Relaxed structures from a DFT study of the aqueous cleavage of the Si-Si bond of SiH3-SiH3 (a cluster model of silicon) by OH⁻; 3 further explicit waters

They can include metastable forms and fragments. Learned potentials proposed many of the starting structures.

The reactants' complex (13 H, 4 O and 2 Si atoms, charge -1, singlet), relaxed in B3LYP-D4 in a continuum of water:
19
pbc="F F F"
Si -1.12 1.478 0.988
Si -1.619 1.51 -1.305
O 2.048 0.528 -1.348
O 1.957 -1.23 2.264
O -1.239 -2.317 -0.063
O 1.283 -1.697 -0.217
H 0.308 1.145 1.222
H -1.387 2.821 1.569
H -1.967 0.486 1.699
H -0.781 2.518 -2.005
H -3.048 1.878 -1.497
H -1.393 0.181 -1.929
H 1.97 1.192 -0.649
H 1.752 -0.342 -0.91
H 1.646 -0.326 2.421
H -0.251 -2.081 -0.152
H -1.663 -1.886 -0.819
H 1.801 -2.437 -0.567
H 1.704 -1.421 1.297

The products' complex (13 H, 4 O and 2 Si atoms, charge -1, singlet), relaxed in B3LYP-D4 in a continuum of water:
19
pbc="F F F"
Si -2.271 0.91 -0.368
Si 1.679 1.335 -1.065
O -1.372 -0.225 0.325
O 1.411 -2.372 1.417
O -0.268 -2.259 -0.845
O 0.162 -0.05 2.408
H -2.345 0.768 -1.858
H -3.695 0.906 0.105
H -1.774 2.3 -0.114
H 1.337 1.935 0.246
H 2.83 2.07 -1.65
H 2.054 -0.087 -0.885
H 0.727 0.728 2.291
H 1.058 -1.56 1.846
H 0.891 -2.42 0.583
H 0.229 -1.925 -1.607
H 0.522 1.439 -1.985
H -0.721 -1.442 -0.445
H -0.455 -0.052 1.6

An intermediate (13 H, 4 O and 2 Si atoms, charge -1, singlet), relaxed in B3LYP-D4 in a continuum of water:
19
pbc="F F F"
Si 0.425 2.25 0.918
Si 0.435 0.338 -2.787
O 1.512 -1.471 1.371
O -0.903 -2.91 1.672
O 0.118 0.714 0.367
O -2.284 -0.554 0.942
H 1.82 2.659 0.614
H 0.223 2.236 2.385
H -0.501 3.233 0.3
H 1.328 -0.773 -3.326
H -0.797 0.045 -3.634
H 0.996 1.48 -3.625
H 1.058 -0.676 1.003
H -0.005 -2.52 1.59
H -1.456 -0.069 0.714
H 0.219 0.579 -0.676
H -1.488 -2.164 1.416
H -2.775 -0.606 0.108
H 2.074 -1.789 0.648

An intermediate (13 H, 4 O and 2 Si atoms, charge -1, singlet), relaxed in B3LYP-D4 in a continuum of water:
19
pbc="F F F"
Si -1.636 -0.252 -0.27
Si -1.878 2.066 -0.607
O -0.138 -0.071 0.906
O 3.272 -1.407 -0.21
O 1.963 1.086 -0.268
O 1.135 -2.376 1.349
H -0.704 -1.047 -1.133
H -2.412 -0.906 0.835
H -2.833 -0.44 -1.29
H -1.588 2.402 -2.035
H -1.04 2.997 0.21
H -3.297 2.477 -0.381
H 0.613 -1.532 1.209
H -0.364 0.376 1.736
H 2.905 -0.501 -0.316
H 1.151 0.695 0.171
H 1.664 1.364 -1.147
H 0.609 -3.069 0.922
H 2.578 -1.861 0.319
